Relaxed surfaces of ZrZn3 (P63/mmc)

Miller indices refer to the conventional cell with roughly a = 5.8 Å, c = 4.4 Å. A slab's termination, or an adsorbate's site, needn't be the most stable one. Unless it was free, the lattice is the bulk crystal's, which may come from another functional.

A (10-10) slab (18 Zn and 6 Zr atoms), relaxed in r2SCAN:
24
Lattice="4.3198 0 0 0 5.8513 0 0 0 28.6181" pbc="T T F"
Zn 3.24 1.487 7.504
Zn 3.24 4.364 7.504
Zn 1.08 0 7.932
Zr 1.08 2.926 8.492
Zr 3.24 0 9.912
Zn 3.24 2.926 10.238
Zn 1.08 1.481 10.983
Zn 1.08 4.37 10.983
Zn 3.24 1.505 12.532
Zn 3.24 4.346 12.532
Zn 1.08 2.926 13.29
Zr 1.08 0 13.528
Zr 3.24 2.926 15.09
Zn 3.24 0 15.328
Zn 1.08 1.42 16.086
Zn 1.08 4.431 16.086
Zn 3.24 1.445 17.635
Zn 3.24 4.407 17.635
Zn 1.08 0 18.38
Zr 1.08 2.926 18.706
Zr 3.24 0 20.126
Zn 3.24 2.926 20.686
Zn 1.08 1.439 21.114
Zn 1.08 4.413 21.114

A (20-21) slab (30 Zn and 10 Zr atoms), relaxed in r2SCAN:
40
Lattice="5.8513 0 0 2.9257 10.016 0 0 0 24.2874" pbc="T T F"
Zn 5.851 0.286 7.272
Zn 1.588 5.134 7.656
Zn 4.263 5.134 7.656
Zr 5.851 9.932 7.67
Zn 5.851 7.145 7.821
Zn 1.498 2.344 7.859
Zn 4.354 2.344 7.859
Zr 2.926 7.611 7.975
Zn 5.851 3.982 9.403
Zr 2.926 3.754 9.772
Zn 4.5 8.763 9.902
Zn 7.203 8.763 9.902
Zr 5.851 1.09 10.036
Zn 4.449 6.167 10.129
Zn 7.253 6.167 10.129
Zn 2.926 1.007 10.229
Zn 5.851 7.578 11.931
Zn 1.533 2.45 11.977
Zn 4.318 2.45 11.977
Zr 2.926 7.581 12.058
Zr 5.851 4.76 12.229
Zn 4.459 9.891 12.31
Zn 7.244 9.891 12.31
Zn 2.926 4.763 12.357
Zn 2.926 1.318 14.059
Zn 4.328 6.173 14.159
Zn 7.375 6.173 14.159
Zr 5.851 1.234 14.252
Zn 1.574 3.577 14.385
Zn 4.277 3.577 14.385
Zr 5.851 8.586 14.515
Zn 2.926 8.359 14.885
Zr 5.851 4.73 16.312
Zn 4.423 9.997 16.428
Zn 7.279 9.997 16.428
Zn 2.926 5.196 16.466
Zr 2.926 2.408 16.617
Zn 4.514 7.207 16.631
Zn 7.189 7.207 16.631
Zn 5.851 2.039 17.015

A (11-20) slab (24 Zn and 8 Zr atoms), relaxed in r2SCAN:
32
Lattice="4.3198 0 0 0 10.1348 0 0 0 26.8846" pbc="T T F"
Zn 1.08 4.302 7.73
Zn 3.24 5.833 7.73
Zn 1.08 1.786 8.889
Zn 3.24 8.349 8.889
Zr 3.24 3.482 9.239
Zr 1.08 6.652 9.239
Zn 3.24 0.731 9.985
Zn 1.08 9.403 9.985
Zn 1.08 4.28 10.827
Zn 3.24 5.855 10.827
Zr 1.08 1.595 11.76
Zr 3.24 8.54 11.76
Zn 3.24 3.422 12.161
Zn 1.08 6.712 12.161
Zn 3.24 0.853 13.395
Zn 1.08 9.282 13.395
Zn 1.08 4.214 13.489
Zn 3.24 5.92 13.489
Zn 1.08 1.645 14.724
Zn 3.24 8.49 14.724
Zr 3.24 3.472 15.125
Zr 1.08 6.663 15.125
Zn 3.24 0.787 16.058
Zn 1.08 9.348 16.058
Zn 1.08 4.336 16.9
Zn 3.24 5.799 16.9
Zr 1.08 1.585 17.645
Zr 3.24 8.55 17.645
Zn 3.24 3.281 17.995
Zn 1.08 6.853 17.995
Zn 3.24 0.766 19.155
Zn 1.08 9.369 19.155

A (10-11) slab (24 Zn and 8 Zr atoms), relaxed in r2SCAN:
32
Lattice="5.8513 0 0 2.9257 6.6587 0 0 0 27.5336" pbc="T T F"
Zn 4.523 4.081 7.581
Zn 7.18 4.081 7.581
Zn 5.851 6.168 8.454
Zr 2.926 6.168 8.613
Zn 5.851 2.34 8.961
Zr 2.926 2.237 9.099
Zn 4.505 4.307 10.207
Zn 7.197 4.307 10.207
Zn 1.568 0.243 10.75
Zn 4.284 0.243 10.75
Zr 5.851 2.323 11.82
Zn 2.926 2.243 11.901
Zr 2.926 5.022 12.386
Zn 5.851 5.112 12.357
Zn 1.548 0.453 13.47
Zn 4.303 0.453 13.47
Zn 1.548 3.043 14.063
Zn 4.303 3.043 14.063
Zr 5.851 5.133 15.148
Zn 2.926 5.044 15.177
Zn 2.926 1.253 15.633
Zr 5.851 1.174 15.714
Zn 1.568 3.253 16.784
Zn 4.284 3.253 16.784
Zn 4.272 5.848 17.327
Zn 7.431 5.848 17.327
Zr 2.926 1.259 18.435
Zn 5.851 1.157 18.572
Zr 5.851 3.987 18.92
Zn 2.926 3.988 19.08
Zn 4.254 6.074 19.952
Zn 7.448 6.074 19.952

A (30-31) slab (42 Zn and 14 Zr atoms), relaxed in r2SCAN:
56
Lattice="5.8513 0 0 2.9257 13.9148 0 0 0 25.421" pbc="T T F"
Zn 5.851 0.551 7.311
Zn 1.545 2.675 7.603
Zn 4.306 2.675 7.603
Zr 2.926 0.259 7.739
Zn 5.851 11.434 8.303
Zn 4.256 9.425 8.405
Zn 7.447 9.425 8.405
Zr 2.926 11.912 8.356
Zn 5.851 4.559 8.677
Zn 1.458 6.745 8.998
Zn 4.393 6.745 8.998
Zr 2.926 4.375 9.289
Zr 5.851 1.864 9.846
Zn 2.926 1.732 10.116
Zn 4.469 13.381 10.107
Zn 7.233 13.381 10.107
Zn 5.851 8.596 10.316
Zr 2.926 8.364 10.721
Zn 4.428 10.839 10.711
Zn 7.275 10.839 10.711
Zr 5.851 5.824 11.337
Zn 1.49 3.46 11.616
Zn 4.362 3.46 11.616
Zn 2.926 5.737 11.671
Zn 1.509 0.938 12.312
Zn 4.342 0.938 12.312
Zn 5.851 12.522 12.284
Zr 2.926 12.517 12.435
Zr 5.851 9.776 12.986
Zn 4.342 7.441 13.109
Zn 7.361 7.441 13.109
Zn 2.926 9.771 13.137
Zn 2.926 2.641 13.75
Zn 1.49 4.919 13.806
Zn 4.362 4.919 13.806
Zr 5.851 2.555 14.084
Zr 2.926 0.015 14.7
Zn 4.349 11.455 14.71
Zn 7.354 11.455 14.71
Zn 2.926 13.698 15.105
Zn 2.926 6.647 15.305
Zn 4.308 8.912 15.314
Zn 7.395 8.912 15.314
Zr 5.851 6.515 15.575
Zr 2.926 4.004 16.132
Zn 1.458 1.633 16.423
Zn 4.393 1.633 16.423
Zn 5.851 3.819 16.744
Zn 4.521 12.869 17.016
Zn 7.181 12.869 17.016
Zr 5.851 10.381 17.065
Zn 2.926 10.859 17.118
Zr 2.926 8.12 17.682
Zn 1.545 5.704 17.818
Zn 4.306 5.704 17.818
Zn 5.851 7.827 18.11

A (0001) slab (18 Zn and 6 Zr atoms), relaxed in r2SCAN:
24
Lattice="5.8513 0 0 -2.9257 5.0674 0 0 0 25.7994" pbc="T T F"
Zn 1.313 0.758 7.46
Zn 4.538 0.758 7.46
Zn 2.926 3.551 7.46
Zr 0 3.378 7.631
Zr 2.926 1.689 9.547
Zn 0 1.562 9.697
Zn -1.573 4.286 9.697
Zn 1.573 4.286 9.697
Zn 1.385 0.799 11.813
Zn 4.467 0.799 11.813
Zr 0 3.378 11.823
Zn 2.926 3.469 11.813
Zn 0 1.599 13.987
Zr 2.926 1.689 13.977
Zn -1.541 4.268 13.987
Zn 1.541 4.268 13.987
Zn 1.353 0.781 16.103
Zn 4.498 0.781 16.103
Zn 2.926 3.505 16.103
Zr 0 3.378 16.252
Zr 2.926 1.689 18.169
Zn 0 1.516 18.339
Zn -1.612 4.309 18.339
Zn 1.612 4.309 18.339

A (10-13) slab (48 Zn and 16 Zr atoms), relaxed in r2SCAN:
64
Lattice="5.8513 0 0 2.9257 15.8041 0 0 0 25.8211" pbc="T T F"
Zn 4.591 11.81 7.496
Zn 7.112 11.81 7.496
Zn 5.851 2.217 8.029
Zn 5.851 9.579 8.045
Zr 2.926 2.742 8.34
Zn 1.36 0.094 8.529
Zn 4.491 0.094 8.529
Zr 2.926 9.75 8.461
Zn 1.431 7.199 8.782
Zn 4.42 7.199 8.782
Zn 5.851 13.727 8.755
Zr 2.926 13.344 9.228
Zn 2.926 5.28 9.417
Zr 5.851 4.582 9.537
Zn 4.6 11.205 10.08
Zn 7.103 11.205 10.08
Zn 1.282 2.12 10.377
Zn 4.57 2.12 10.377
Zr 5.851 8.668 10.672
Zn 2.926 8.314 10.815
Zn 2.926 15.643 10.923
Zr 5.851 15.645 10.874
Zn 1.427 6.179 11.434
Zn 4.424 6.179 11.434
Zn 4.44 13.227 11.637
Zn 7.263 13.227 11.637
Zr 2.926 3.727 11.899
Zn 5.851 3.615 12.19
Zr 2.926 10.76 12.233
Zn 5.851 10.922 12.387
Zn 1.416 1.286 12.796
Zn 4.436 1.286 12.796
Zn 4.341 8.311 13.025
Zn 7.361 8.311 13.025
Zn 5.851 14.479 13.434
Zn 2.926 5.983 13.631
Zr 2.926 14.641 13.588
Zr 5.851 5.87 13.922
Zn 4.44 12.174 14.185
Zn 7.263 12.174 14.185
Zn 1.498 3.418 14.387
Zn 4.353 3.418 14.387
Zn 2.926 9.758 14.898
Zr 5.851 9.756 14.948
Zn 5.851 1.283 15.006
Zr 2.926 0.93 15.149
Zn 1.644 7.477 15.444
Zn 4.207 7.477 15.444
Zn 4.6 14.196 15.742
Zn 7.103 14.196 15.742
Zr 2.926 5.015 16.284
Zn 5.851 4.317 16.404
Zr 2.926 12.057 16.593
Zn 1.494 2.398 17.039
Zn 4.357 2.398 17.039
Zn 5.851 11.674 17.066
Zn 4.286 9.503 17.292
Zn 7.417 9.503 17.292
Zr 2.926 15.651 17.36
Zr 5.851 6.855 17.481
Zn 2.926 0.019 17.776
Zn 2.926 7.38 17.792
Zn 4.591 13.592 18.325
Zn 7.112 13.592 18.325

A (11-21) slab (30 Zn and 10 Zr atoms), relaxed in r2SCAN:
40
Lattice="7.2731 0 0 0.2119 7.27 0 0 0 26.0513" pbc="T T F"
Zn 0.887 6.454 7.626
Zn 3.348 0.371 7.747
Zn 4.229 2.837 7.663
Zr 6.838 3.927 7.8
Zn 1.286 1.777 8.316
Zn 2.261 4.249 8.606
Zn 4.585 5.487 8.602
Zr 5.899 0.815 8.856
Zn 3.27 1.922 9.996
Zn 5.433 3.3 10.109
Zn 6.846 5.529 10.089
Zr 2.109 6.739 10.08
Zr 0.807 3.054 10.93
Zn 4.7 6.698 11.137
Zn 3.351 4.363 11.155
Zn 6.851 0.579 11.43
Zn 0.888 5.541 12.438
Zn 1.929 0.855 12.482
Zr 4.487 1.917 12.463
Zn 5.809 4.407 12.491
Zn 7.021 2.141 13.614
Zn 2.1 3.275 13.56
Zr 3.422 5.764 13.588
Zn 5.979 6.827 13.569
Zn 1.058 7.102 14.622
Zn 3.209 0.983 14.914
Zn 4.558 3.318 14.896
Zr 7.102 4.628 15.121
Zn 2.476 4.382 15.942
Zr 5.8 0.943 15.971
Zn 1.063 2.153 15.962
Zn 4.639 5.76 16.055
Zr 2.01 6.867 17.196
Zn 3.324 2.195 17.449
Zn 5.648 3.433 17.445
Zn 6.623 5.905 17.735
Zn 4.349 0.04 18.304
Zr 1.07 3.755 18.251
Zn 7.022 1.228 18.426
Zn 3.679 4.845 18.389
